Relaxed structures from a DFT study of gaseous Mo(NMe2)4; name: tetrakis(dimethylamido)molybdenum

They can include metastable forms and fragments. An ion may have rearranged or come apart. Learned potentials proposed many of the starting structures.

The cation of Mo(NMe2)4 (8 C, 24 H, 1 Mo and 4 N atoms, charge +1, doublet), relaxed in ωB97X-D3(BJ):
37
pbc="F F F"
Mo 0 0 0
C -0.417 2.159 1.998
N 0.411 1.592 0.938
C 1.773 2.121 0.905
H -0.528 3.246 1.851
H 0.038 1.99 2.989
H -1.418 1.704 1.991
H 2.367 1.613 0.13
H 2.275 1.98 1.877
H 1.759 3.199 0.674
C 2.081 -2.001 0.695
N 0.734 -1.484 0.917
C 0.121 -1.945 2.161
H 2.499 -1.6 -0.238
H 2.056 -3.102 0.62
H 2.752 -1.727 1.527
H 0.755 -1.698 3.029
H -0.864 -1.476 2.305
H -0.022 -3.039 2.134
C 0.905 1.326 -2.5
N 0.733 0.089 -1.743
C 0.811 -1.12 -2.56
H 0.149 1.407 -3.3
H 0.81 2.199 -1.84
H 1.904 1.349 -2.967
H 0.075 -1.09 -3.381
H 0.613 -2.014 -1.948
H 1.818 -1.222 -2.998
C -2.568 -1.481 -0.194
N -1.88 -0.196 -0.112
C -2.706 0.943 -0.506
H -1.89 -2.3 0.087
H -2.939 -1.667 -1.216
H -3.431 -1.492 0.493
H -2.118 1.874 -0.485
H -3.554 1.059 0.191
H -3.107 0.807 -1.524

The anion of Mo(NMe2)4 (8 C, 24 H, 1 Mo and 4 N atoms, charge -1, doublet), relaxed in ωB97X-D3(BJ):
37
pbc="F F F"
Mo 0 -0.001 0
C 1.928 2.223 0.721
N 1.09 1.165 1.239
C 0.601 1.514 2.554
H 2.838 2.382 1.344
H 1.404 3.208 0.678
H 2.257 1.981 -0.302
H -0.08 0.734 2.927
H 1.427 1.629 3.293
H 0.039 2.479 2.563
C -2.899 0.848 -0.235
N -1.662 0.642 -0.954
C -1.572 1.558 -2.069
H -3.017 1.898 0.13
H -2.943 0.188 0.645
H -3.793 0.637 -0.867
H -2.383 1.392 -2.816
H -1.652 2.628 -1.756
H -0.607 1.438 -2.584
C 2.669 -0.685 -1.261
N 1.282 -0.372 -1.518
C 0.836 -1.033 -2.724
H 3.341 -0.315 -2.069
H 2.994 -0.226 -0.314
H 2.856 -1.784 -1.179
H -0.235 -0.839 -2.891
H 1.392 -0.685 -3.625
H 0.97 -2.141 -2.685
C 0.136 -2.038 2.238
N -0.71 -1.436 1.233
C -1.699 -2.387 0.776
H 0.922 -1.332 2.548
H 0.644 -2.965 1.877
H -0.437 -2.333 3.148
H -2.308 -1.947 -0.028
H -2.387 -2.703 1.593
H -1.243 -3.324 0.373
